Relaxed structures from a DFT study of these cases:
- an O vacancy with added N near the interface of amorphous Al2O3 on amorphous InGaZnO4
- an O vacancy near the interface of amorphous Al2O3 on amorphous InGaZnO4

They can include metastable forms and reference structures, such as a clean host or a free molecule. Learned potentials proposed many of the starting structures, and made any amorphous part.

A periodic cell (Al52Ga20In20NO157Zn20, charge +3, net moment 2 μB), relaxed in r2SCAN:
270
Lattice="11 0 0 0 11 0 0 0 25.6374" pbc="T T T"
O 0.286 9.881 0.228
Ga 8.283 3.679 0.323
O 7.553 9.43 0.269
In 2.51 3.817 0.521
Zn 6.984 0.25 0.596
Zn 3.583 0.659 0.64
In 3.505 7.111 0.605
O 5.674 7.124 0.772
O 1.449 7.651 1.006
In 9.396 9.026 1.038
O 8.928 5.259 1.103
In 10.912 6.096 1.083
Ga 5.745 5.238 1.162
O 5.964 3.254 1.278
O 3.849 5.253 1.379
Zn 10.915 2.84 1.644
O 0.419 0.941 1.724
O 3.06 2.146 1.734
O 9.018 2.594 1.681
Zn 1.425 9.48 1.785
N 3.342 9.986 1.841
O 4.042 8.973 1.997
O 0.887 4.428 2.138
O 6.126 0.327 2.327
O 9.695 7.432 2.511
O 8.951 10.441 2.545
Ga 6.034 2.097 2.657
O 6.398 5.615 2.998
Zn 8.529 5.69 2.988
Ga 10.489 0.235 3.118
Ga 2.921 1.95 3.534
O 0.482 9.618 3.464
Zn 8.937 2.754 3.608
O 1.194 6.727 3.607
O 4.694 2.581 3.898
Ga 1.391 4.859 3.877
Ga 10.774 7.864 3.942
In 7.456 10.749 4.029
O 7.259 2.006 4.081
Zn 5.101 4.585 4.09
O 6.018 9.184 4.205
O 9.442 4.47 4.276
O 1.723 3.027 4.38
O 3.297 5.185 4.434
Zn 2.92 7.031 4.423
O 2.838 0.386 4.517
O 10.242 1.377 4.529
In 6.268 7.217 4.501
O 8.136 6.803 5.147
Zn 1.544 9.92 5.058
In 4.502 10.294 5.06
O 3.083 8.681 5.193
Ga 5.739 2.307 5.55
Zn 0.08 3.025 5.607
O 6.248 4.094 5.642
O 10.781 8.123 5.73
O 8.681 10.101 5.655
O 6.129 0.49 5.763
O 0.919 4.971 5.783
In 8.472 4.834 6.085
O 5.056 6.676 6.112
In 2.783 4.01 6.295
O 4.055 2.236 6.516
In 9.84 0.57 6.594
In 8.829 8.207 6.732
O 0.893 10.691 6.725
Zn 0.378 6.515 6.779
O 9.529 2.727 6.855
Zn 2.492 0.99 7.026
O 1.362 2.619 7.148
In 3.877 7.963 7.176
O 4.237 10.108 7.204
Zn 5.711 5.258 7.423
O 9.567 6.209 7.443
O 1.796 7.614 7.674
In 6.545 10.747 7.731
O 7.07 8.704 7.822
O 3.976 4.445 7.929
O 7.484 4.491 7.902
Ga 0.851 9.252 7.926
O 8.504 0.442 8.248
O 6.077 1.862 8.437
In 8.093 2.585 8.547
Ga 4.381 2.658 8.461
O 10.145 8.884 8.495
O 3.299 1.078 8.926
In 0.308 3.096 8.881
Zn 8.65 5.526 9.093
Ga 3.905 10.204 9.141
O 10.99 1.047 9.235
O 5.82 6.117 9.238
O 4.202 8.315 9.203
O 1.97 9.733 9.348
O 9.516 3.809 9.663
In 6.339 8.11 9.722
O 5.7 10.442 9.746
Zn 2.203 7.656 9.761
Zn 1.647 0.523 10.035
O 1.758 3.915 10.05
Ga 9.973 7.914 10.115
O 8.307 7.059 10.238
In 9.444 0.19 10.325
O 4.555 3.358 10.306
Ga 4.689 5.255 10.374
O 0.462 6.923 10.429
Zn 6.037 1.32 10.496
O 7.952 1.695 10.563
O 3.179 6.357 10.807
Ga 2.933 2.997 11.223
O 9.72 9.362 11.254
O 2.194 1.38 11.617
In 1.228 5.317 11.66
In 9.161 2.955 11.751
O 3.376 9.342 11.806
O 5.897 8.483 11.95
O 5.442 5.912 12.019
Zn 7.526 6.342 12.031
Ga 4.226 7.498 11.981
O 10.144 0.984 12.246
O 5.206 1.221 12.209
O 0.003 3.621 12.297
O 8.156 4.62 12.438
Zn 4.959 10.332 12.4
O 2.864 4.179 12.589
Ga 0.878 1.246 12.897
Ga 9.791 8.974 13.075
O 8.292 7.81 13.226
Ga 2.26 9.107 13.287
O 0.514 8.276 13.394
Zn 4.383 4.873 13.463
O 3.232 7.352 13.492
O 0.522 5.607 13.64
Ga 5.985 1.993 13.654
O 7.868 2.158 13.682
Ga 6.678 8.476 13.793
O 1.483 10.755 13.813
O 5.915 3.796 13.973
Al 0.021 3.98 14.105
Al 7.736 4.096 14.072
O 6.222 10.228 14.059
O 0.647 2.293 14.365
O 9.501 10.04 14.541
Al 0.601 6.992 14.64
In 9.327 1.141 14.867
O 9.378 3.793 14.878
O 7.433 5.626 15.027
O 3.062 9.253 15.074
O 5.7 7.642 15.218
O 4.111 5.705 15.32
Al 3.607 7.527 15.309
O 5.333 1.48 15.351
O 10.166 7.286 15.603
Al 1.885 10.47 15.568
O 3.027 3.385 15.746
O 1.945 6.776 15.716
Al 6.169 10.955 15.677
Al 5.802 5.747 15.838
O 0.649 4.242 15.966
Al 2.428 5.044 16.037
Al 9.791 9.037 16.027
Al 1.353 2.502 16.071
Al 8.604 6.537 16.057
O 7.815 0.335 16.232
O 2.212 1 16.279
O 8.142 8.313 16.315
O 0.429 9.717 16.342
Al 4.568 2.782 16.374
O 10.482 1.89 16.575
Al 9.759 3.596 16.703
O 5.711 4.138 16.754
O 5.499 9.783 16.795
Al 6.485 8.262 16.936
O 8.899 5.177 17.192
O 8.034 2.838 17.252
O 3.923 7.684 17.266
O 6.643 6.432 17.359
Al 7.237 4.354 17.628
O 2.697 10.197 17.717
Al 7.866 1.182 17.791
O 2.475 5.211 17.809
Al 4.145 9.333 17.826
O 4.262 1.965 17.898
O 1.514 2.604 18.037
Al 2.605 1.072 18.128
Al 0.953 9.621 18.057
Al 2.684 6.881 18.293
O 10.301 3.554 18.506
O 1.34 7.977 18.534
O 10.154 9.129 18.54
O 6.442 0.573 18.643
Al 10.843 1.81 18.628
Al 1.151 4.314 18.666
O 6.712 8.528 18.719
O 0.827 0.234 18.828
O 9.27 0.848 18.793
O 0.12 5.767 18.928
Al 7.187 6.815 19.146
Al 9.44 5.078 19.215
O 7.434 4.775 19.336
O 8.924 6.861 19.305
Al 10.67 7.471 19.25
Al 5.071 1.562 19.458
O 4.531 9.384 19.615
Al 9.436 10.315 19.65
Al 6.347 10.025 19.76
O 3.314 0.933 19.882
O 3.434 6.741 19.899
O 1.907 4.243 20.344
O 5.925 6.423 20.348
O 0.426 1.949 20.447
O 5.929 2.851 20.463
O 7.947 10.16 20.507
Al 0.927 0.232 20.713
Al 4.811 7.799 20.668
Al 6.126 4.665 20.791
O 5.544 0.391 20.882
O 9.726 4.743 20.949
O 2.037 9.803 20.852
Al 3.731 10.511 20.925
O 0.052 7.522 20.988
Al 2.931 5.511 21.059
O 10.394 10.406 21.085
Al 1.296 3.017 21.473
O 6.125 8.789 21.526
O 4.357 4.647 21.722
Al 1.616 8.198 21.725
Al 6.566 1.703 21.804
Al 0.012 5.821 21.788
O 3.579 8.238 21.936
O 1.777 6.317 22.13
Al 7.542 9.626 22.135
O 8.23 2.391 22.247
O 7.135 4.901 22.327
Al 8.832 4.242 22.399
O 2.675 2.459 22.526
O 0.959 0.487 22.553
O 0.43 4 22.623
O 3.854 10.918 22.769
Al 4.113 3.382 22.944
Al 10.556 10.256 22.855
O 6.991 0.14 23.015
O 9.004 9.083 23.006
O 5.584 2.41 23.145
O 9.75 5.946 23.097
O 0.705 8.874 23.232
Al 2.448 0.843 23.299
Al 4.176 8.046 23.535
Al 6.5 5.766 23.744
Al 5.352 10.88 23.737
Al 8.691 1.727 23.837
O 4.95 6.526 23.826
Al 9.21 7.462 23.754
O 9.977 0.533 24.213
O 9.319 3.537 24.227
Al 0.105 3.933 24.308
O 7.531 7.141 24.253
O 5.356 9.179 24.31
O 2.802 8.178 24.633
O 4.04 3.456 24.739
Al 0.998 8.408 24.925
O 2.159 0.528 24.984
Al 5.735 2.697 25.026
O 6.63 4.563 25.091
O 5.21 0.847 25.248
O 7.507 1.968 25.171
O 1.038 5.143 25.192
O 10.243 7.643 25.214
Al 6.497 8.188 25.265
O 0.603 2.584 25.361
Al 0.435 0.729 25.494

A periodic cell (Al52Ga20In20NO157Zn20, charge +1), relaxed in r2SCAN:
270
Lattice="11 0 0 0 11 0 0 0 25.6374" pbc="T T T"
Ga 8.273 3.699 0.327
O 7.53 9.425 0.306
O 0.285 9.885 0.297
In 2.536 3.741 0.546
Zn 6.918 0.211 0.706
In 3.471 7.126 0.69
O 5.678 7.053 0.655
Zn 3.612 0.293 0.799
O 1.376 7.628 0.996
Ga 5.73 5.224 1.144
O 8.924 5.294 1.085
In 10.911 6.095 1.111
In 9.394 9.064 1.083
O 5.972 3.242 1.254
O 3.844 5.212 1.372
O 3.112 2.023 1.722
O 9.038 2.645 1.67
Zn 10.935 2.881 1.67
O 0.399 0.988 1.764
Zn 1.485 9.453 1.863
O 0.916 4.452 2.177
N 3.321 9.824 2.167
O 3.872 8.378 2.325
O 5.965 0.342 2.449
O 9.627 7.485 2.537
O 8.879 10.555 2.535
Ga 5.997 2.152 2.678
O 6.389 5.639 2.97
Zn 8.494 5.742 2.967
Ga 10.457 0.273 3.145
Ga 2.919 2.033 3.526
O 0.402 9.665 3.519
Zn 8.966 2.824 3.602
O 1.112 6.796 3.585
O 4.685 2.702 3.892
Ga 1.436 4.98 3.921
Zn 2.974 7.316 3.864
In 4.426 10.244 3.947
O 7.279 2.072 4.026
Ga 10.703 7.922 3.98
Zn 5.043 4.689 4.119
O 6.167 9.201 4.183
In 7.5 10.842 4.167
O 9.415 4.546 4.265
O 1.788 3.151 4.382
O 3.292 5.424 4.437
O 10.237 1.448 4.544
In 6.255 7.232 4.501
O 2.887 0.549 4.636
Zn 1.612 10.012 5.028
O 3.154 8.799 5.059
O 8.133 6.867 5.165
Ga 5.753 2.366 5.53
Zn 0.186 2.98 5.604
O 6.268 4.17 5.607
O 6.099 0.554 5.699
O 8.775 10.154 5.683
O 0.912 4.994 5.827
O 10.733 8.125 5.765
In 8.467 4.917 6.072
O 5.139 6.773 6.18
In 2.806 4.128 6.343
O 4.14 2.417 6.542
In 9.908 0.586 6.698
O 0.908 10.704 6.708
Zn 2.8 0.92 6.835
Zn 0.378 6.559 6.779
In 8.812 8.26 6.753
O 9.674 2.75 6.961
In 3.881 8.194 6.969
O 1.491 2.58 7.116
O 4.135 10.309 7.269
Zn 5.717 5.339 7.436
O 9.555 6.248 7.477
O 1.817 7.685 7.616
In 6.394 10.803 7.646
O 7.047 8.785 7.802
O 7.483 4.486 7.874
Ga 0.867 9.296 7.917
O 3.982 4.55 8.02
O 8.415 0.462 8.232
O 6.045 1.892 8.492
In 8.071 2.587 8.546
Ga 4.357 2.72 8.488
O 10.152 8.945 8.508
In 0.267 3.109 8.737
O 3.308 1.17 8.991
Zn 8.616 5.534 9.095
O 4.191 8.312 9.081
O 10.913 1.057 9.173
Ga 3.857 10.225 9.158
O 5.919 6.112 9.304
O 1.951 9.768 9.378
Zn 2.26 7.619 9.637
O 9.501 3.819 9.664
In 6.299 8.156 9.664
O 5.66 10.429 9.785
Zn 1.615 0.619 9.922
O 1.684 3.901 10.012
Ga 9.991 7.924 10.088
O 8.319 7.088 10.234
In 9.398 0.18 10.294
O 4.535 3.388 10.345
Ga 4.684 5.271 10.342
O 0.487 6.935 10.389
Zn 6.006 1.327 10.478
O 7.933 1.695 10.581
O 3.183 6.365 10.784
Ga 2.88 3 11.179
O 9.72 9.366 11.247
O 2.149 1.379 11.585
In 1.195 5.315 11.614
In 9.164 2.97 11.707
O 3.39 9.321 11.81
O 5.418 5.902 12.035
Zn 7.5 6.338 11.975
Ga 4.216 7.484 11.981
O 5.898 8.463 11.955
O 5.209 1.208 12.215
O 10.114 0.979 12.257
O 10.992 3.611 12.298
Zn 4.997 10.315 12.328
O 8.141 4.619 12.432
O 2.815 4.173 12.569
Ga 0.86 1.232 12.875
Ga 9.781 8.957 13.05
O 8.291 7.786 13.231
Ga 2.263 9.105 13.276
Zn 4.358 4.843 13.428
O 0.512 8.274 13.391
O 3.22 7.341 13.496
O 0.511 5.599 13.621
Ga 5.972 1.981 13.659
O 7.849 2.159 13.704
Ga 6.669 8.453 13.779
O 1.479 10.748 13.814
O 5.895 3.786 13.982
Al 0.023 3.968 14.092
Al 7.729 4.079 14.06
O 6.236 10.207 14.061
O 0.646 2.275 14.36
O 9.502 10.027 14.521
Al 0.609 6.978 14.619
In 9.332 1.133 14.834
O 9.381 3.787 14.874
O 7.431 5.598 15.034
O 3.041 9.232 15.086
O 5.701 7.617 15.221
O 4.101 5.683 15.319
Al 3.595 7.506 15.307
O 5.335 1.456 15.364
O 10.17 7.268 15.581
Al 1.866 10.451 15.568
O 1.935 6.752 15.716
Al 6.18 10.931 15.674
O 3.027 3.359 15.76
Al 5.795 5.718 15.828
O 0.655 4.225 15.959
Al 2.427 5.023 16.04
Al 8.614 6.513 16.04
Al 9.787 9.017 15.986
Al 1.347 2.481 16.069
O 7.827 0.318 16.23
O 2.2 0.974 16.291
O 8.152 8.286 16.32
Al 4.569 2.755 16.386
O 0.409 9.701 16.36
O 10.482 1.877 16.571
Al 9.758 3.579 16.699
O 5.707 4.116 16.762
O 5.502 9.758 16.793
Al 6.488 8.234 16.932
O 8.907 5.165 17.19
O 8.035 2.823 17.253
O 3.918 7.662 17.27
O 6.637 6.403 17.362
Al 7.241 4.345 17.622
O 2.694 10.172 17.73
Al 7.872 1.162 17.79
O 2.472 5.193 17.816
Al 4.147 9.312 17.83
O 4.262 1.937 17.912
O 1.515 2.588 18.045
Al 2.601 1.046 18.143
Al 0.947 9.6 18.078
Al 2.688 6.861 18.308
O 10.302 3.538 18.508
O 1.341 7.951 18.54
O 6.45 0.543 18.644
Al 10.85 1.797 18.638
O 10.173 9.115 18.605
Al 1.152 4.295 18.682
O 6.721 8.502 18.714
O 0.832 0.223 18.841
O 9.277 0.838 18.799
O 0.121 5.747 18.948
Al 9.442 5.055 19.234
Al 7.188 6.791 19.15
O 7.445 4.748 19.335
O 8.926 6.837 19.325
Al 10.674 7.453 19.281
Al 5.08 1.524 19.471
O 4.529 9.352 19.616
Al 9.449 10.319 19.682
Al 6.351 9.984 19.778
O 3.313 0.903 19.897
O 3.437 6.716 19.915
O 5.924 6.387 20.345
O 1.906 4.221 20.359
O 0.435 1.94 20.458
O 5.958 2.806 20.472
O 7.953 10.163 20.518
Al 0.943 0.225 20.736
Al 4.816 7.77 20.685
Al 6.135 4.626 20.797
O 5.54 0.353 20.882
O 2.028 9.779 20.86
O 9.736 4.711 20.965
O 0.061 7.498 21.016
Al 3.731 10.475 20.951
Al 2.942 5.481 21.073
O 10.401 10.423 21.118
Al 1.307 2.993 21.501
O 6.154 8.764 21.479
O 4.364 4.583 21.692
Al 6.575 1.652 21.83
Al 0.024 5.793 21.817
Al 1.619 8.188 21.76
O 3.589 8.254 21.947
O 1.797 6.299 22.144
Al 7.547 9.604 22.141
O 8.239 2.346 22.282
O 7.153 4.863 22.32
Al 8.844 4.204 22.418
O 0.989 0.484 22.572
O 2.682 2.444 22.556
O 0.438 3.987 22.642
O 3.858 10.908 22.786
Al 10.569 10.264 22.889
O 6.968 0.096 23.018
Al 4.131 3.357 22.959
O 9.013 9.077 23.003
O 9.754 5.935 23.107
O 5.586 2.359 23.161
O 0.712 8.876 23.262
Al 2.466 0.83 23.36
Al 4.16 7.98 23.556
Al 6.515 5.746 23.732
O 4.955 6.459 23.676
Al 9.218 7.458 23.762
Al 5.344 10.844 23.774
Al 8.707 1.71 23.889
O 9.997 0.517 24.235
O 9.334 3.514 24.238
O 7.529 7.144 24.211
Al 0.124 3.908 24.335
O 5.354 9.128 24.294
O 2.791 8.121 24.647
O 4.063 3.438 24.743
O 2.197 0.481 25.04
Al 0.982 8.408 24.973
Al 5.726 2.633 25.052
O 6.657 4.543 25.073
O 7.503 1.926 25.201
O 1.038 5.11 25.22
O 10.21 7.669 25.224
O 5.199 0.784 25.297
Al 6.517 8.175 25.258
O 0.639 2.556 25.368
Al 0.48 0.71 25.565

A periodic cell (Al52Ga20In20NO157Zn20, charge +4, net moment 1 μB), relaxed in r2SCAN:
270
Lattice="11 0 0 0 11 0 0 0 25.6374" pbc="T T T"
In 3.595 6.872 0.049
Ga 8.289 3.711 0.341
O 0.423 9.87 0.326
O 7.613 9.485 0.353
In 2.509 3.808 0.52
Zn 7.018 0.306 0.573
Zn 3.592 0.775 0.557
O 5.648 7.188 0.817
O 1.608 7.549 0.838
In 10.948 6.114 1.024
O 8.953 5.284 1.111
In 9.466 9.058 1.062
Ga 5.757 5.293 1.225
O 5.997 3.285 1.298
O 3.86 5.264 1.286
N 4.354 10.001 1.457
Zn 10.905 2.872 1.648
O 0.442 0.998 1.744
O 3.103 2.166 1.732
O 9.019 2.606 1.675
Zn 1.487 9.128 1.872
O 0.903 4.451 2.118
O 3.75 9.318 2.194
O 6.056 0.289 2.298
O 9.775 7.435 2.514
Ga 6.004 2.085 2.643
O 9.008 10.448 2.586
O 6.423 5.621 3.028
Zn 8.588 5.688 3.007
Ga 10.57 0.227 3.126
Ga 2.935 1.935 3.528
O 0.56 9.595 3.457
Zn 8.934 2.712 3.604
O 1.27 6.771 3.573
Ga 1.445 4.878 3.84
O 4.704 2.565 3.914
O 7.265 1.921 4.015
Ga 10.812 7.841 3.981
In 7.487 10.716 4.04
Zn 5.151 4.571 4.13
O 6.003 9.188 4.157
O 2.905 0.269 4.29
O 9.452 4.421 4.284
O 1.742 3.019 4.362
O 3.336 5.165 4.411
O 10.277 1.358 4.541
Zn 2.985 7.014 4.453
In 6.306 7.233 4.511
O 8.178 6.782 5.133
Zn 1.611 9.924 5.058
In 4.522 10.294 5.124
O 3.125 8.661 5.241
Ga 5.714 2.26 5.58
Zn 0.054 3.055 5.573
O 6.279 4.021 5.655
O 0.94 4.981 5.728
O 8.708 10.066 5.662
O 6.168 0.467 5.775
O 10.819 8.111 5.758
In 8.487 4.802 6.095
O 5.089 6.65 6.103
In 2.778 3.964 6.256
O 4.005 2.147 6.501
In 9.851 0.564 6.587
In 8.854 8.182 6.749
O 0.93 10.678 6.714
O 9.495 2.721 6.829
Zn 0.408 6.483 6.795
Zn 2.41 1.002 7.149
O 1.32 2.64 7.138
In 3.925 7.923 7.215
O 4.305 10.067 7.245
Zn 5.721 5.23 7.431
O 9.594 6.178 7.442
O 1.829 7.579 7.683
O 7.088 8.676 7.835
In 6.554 10.721 7.758
O 3.984 4.395 7.876
O 7.491 4.496 7.915
Ga 0.872 9.216 7.903
O 8.516 0.428 8.24
O 6.076 1.85 8.402
Ga 4.381 2.633 8.459
In 8.088 2.578 8.537
O 10.168 8.859 8.485
In 0.316 3.082 8.908
O 3.301 1.062 8.96
Zn 8.676 5.508 9.101
O 0.015 1.021 9.207
O 5.794 6.105 9.23
O 4.214 8.297 9.243
Ga 3.916 10.181 9.174
O 1.977 9.709 9.335
O 9.523 3.788 9.671
In 6.355 8.085 9.74
Zn 2.196 7.622 9.762
O 5.71 10.441 9.769
Zn 1.636 0.469 10.078
O 1.773 3.897 10.061
Ga 9.982 7.893 10.109
O 8.313 7.038 10.239
In 9.443 0.177 10.288
O 4.561 3.349 10.296
Ga 4.695 5.245 10.395
O 0.458 6.884 10.424
Zn 6.04 1.316 10.505
O 7.945 1.689 10.541
O 3.174 6.337 10.821
Ga 2.951 2.971 11.229
O 9.716 9.35 11.226
O 2.189 1.367 11.63
In 1.227 5.283 11.668
In 9.153 2.93 11.753
O 3.362 9.352 11.8
O 5.883 8.485 11.95
O 5.447 5.914 12.026
Zn 7.539 6.332 12.044
Ga 4.215 7.502 11.975
O 10.132 0.961 12.192
O 5.187 1.23 12.209
O 0.024 3.545 12.321
O 8.177 4.612 12.442
Zn 4.945 10.34 12.401
O 2.864 4.153 12.599
Ga 0.842 1.266 12.88
Ga 9.78 8.98 13.045
O 8.279 7.817 13.216
Ga 2.24 9.111 13.278
O 0.498 8.267 13.373
Zn 4.38 4.869 13.459
O 3.216 7.364 13.484
O 0.469 5.583 13.622
Ga 5.979 1.99 13.654
O 7.865 2.15 13.668
Ga 6.663 8.48 13.781
O 1.446 10.756 13.793
O 5.912 3.794 13.966
Al 10.987 3.955 14.123
Al 7.725 4.093 14.071
O 6.2 10.229 14.061
O 0.525 2.216 14.411
O 9.492 10.051 14.507
Al 0.575 6.976 14.61
In 9.34 1.152 14.864
O 9.347 3.785 14.898
O 7.415 5.629 15.018
O 3.003 9.246 15.09
O 5.677 7.645 15.209
O 4.087 5.698 15.31
Al 3.567 7.52 15.301
O 5.322 1.486 15.352
Al 1.818 10.47 15.544
O 10.146 7.286 15.576
O 2.991 3.361 15.736
O 1.913 6.751 15.691
Al 6.156 10.964 15.676
Al 5.78 5.742 15.824
O 0.622 4.218 15.95
Al 2.4 5.024 16.024
Al 8.591 6.537 16.042
Al 9.766 9.037 15.976
Al 1.313 2.48 16.103
O 7.813 0.34 16.219
O 2.168 0.972 16.3
O 8.124 8.316 16.29
Al 4.542 2.783 16.372
O 0.382 9.724 16.364
O 10.429 1.882 16.641
Al 9.726 3.602 16.724
O 5.686 4.142 16.749
O 5.469 9.793 16.794
Al 6.457 8.259 16.892
O 8.883 5.194 17.197
O 8.012 2.865 17.261
O 6.617 6.434 17.349
O 3.886 7.675 17.256
Al 7.207 4.38 17.63
Al 7.882 1.206 17.761
O 2.431 5.2 17.793
Al 4.113 9.318 17.816
O 2.677 10.197 17.796
O 4.226 1.982 17.901
O 1.482 2.602 18.047
Al 0.915 9.631 18.087
Al 2.573 1.069 18.151
Al 2.646 6.866 18.28
O 10.27 3.564 18.529
O 1.314 7.973 18.532
O 6.425 0.636 18.584
Al 10.793 1.804 18.647
O 10.141 9.139 18.613
Al 1.133 4.304 18.688
O 6.695 8.554 18.667
O 0.79 0.251 18.849
O 9.198 0.82 18.86
O 0.115 5.763 18.993
Al 7.175 6.842 19.12
Al 9.419 5.089 19.233
O 7.397 4.803 19.341
O 8.909 6.872 19.291
Al 10.654 7.479 19.27
Al 5.043 1.61 19.461
O 4.569 9.375 19.639
Al 6.332 10.124 19.586
Al 9.335 10.265 19.709
O 3.324 0.952 19.895
O 3.431 6.7 19.869
O 1.925 4.215 20.343
O 5.942 6.492 20.363
O 0.379 1.964 20.462
O 5.913 2.881 20.475
O 7.815 9.934 20.531
Al 0.837 0.242 20.734
Al 4.743 7.78 20.665
O 5.58 0.387 20.841
Al 6.118 4.71 20.803
O 1.983 9.845 20.857
Al 3.698 10.511 20.906
O 9.672 4.78 20.974
O 0.008 7.558 21.01
Al 2.898 5.514 21.064
O 10.281 10.464 21.137
Al 1.281 3.015 21.474
O 4.349 4.687 21.743
Al 1.581 8.215 21.74
Al 6.583 1.722 21.792
Al 10.967 5.85 21.793
O 3.475 8.228 21.87
O 5.892 8.65 21.997
O 1.729 6.313 22.118
Al 7.42 9.57 22.214
O 8.228 2.434 22.273
Al 8.804 4.288 22.436
O 7.098 4.953 22.365
O 2.668 2.44 22.515
O 0.911 0.498 22.574
O 0.409 4.004 22.61
O 3.872 10.897 22.767
Al 4.106 3.373 22.918
Al 10.489 10.267 22.892
O 6.998 0.176 22.991
O 8.942 9.096 23.047
O 5.567 2.388 23.131
O 9.72 5.972 23.127
O 0.659 8.903 23.232
Al 2.433 0.817 23.269
Al 4.417 8.322 23.337
Al 5.377 0.018 23.757
Al 6.472 5.846 23.778
Al 9.198 7.49 23.805
Al 8.72 1.762 23.856
O 4.908 6.659 23.874
O 9.972 0.526 24.285
O 9.337 3.561 24.25
Al 0.129 3.923 24.298
O 7.513 7.193 24.329
O 2.913 8.377 24.492
O 5.42 9.351 24.458
O 4.042 3.507 24.705
Al 1.112 8.484 24.886
O 2.178 0.524 24.967
Al 5.75 2.784 25.026
O 6.603 4.616 25.103
O 1.083 5.142 25.149
O 7.52 2.018 25.168
O 10.274 7.691 25.233
O 5.245 0.974 25.257
O 0.637 2.587 25.364
Al 6.517 8.275 25.366
Al 0.471 0.725 25.545
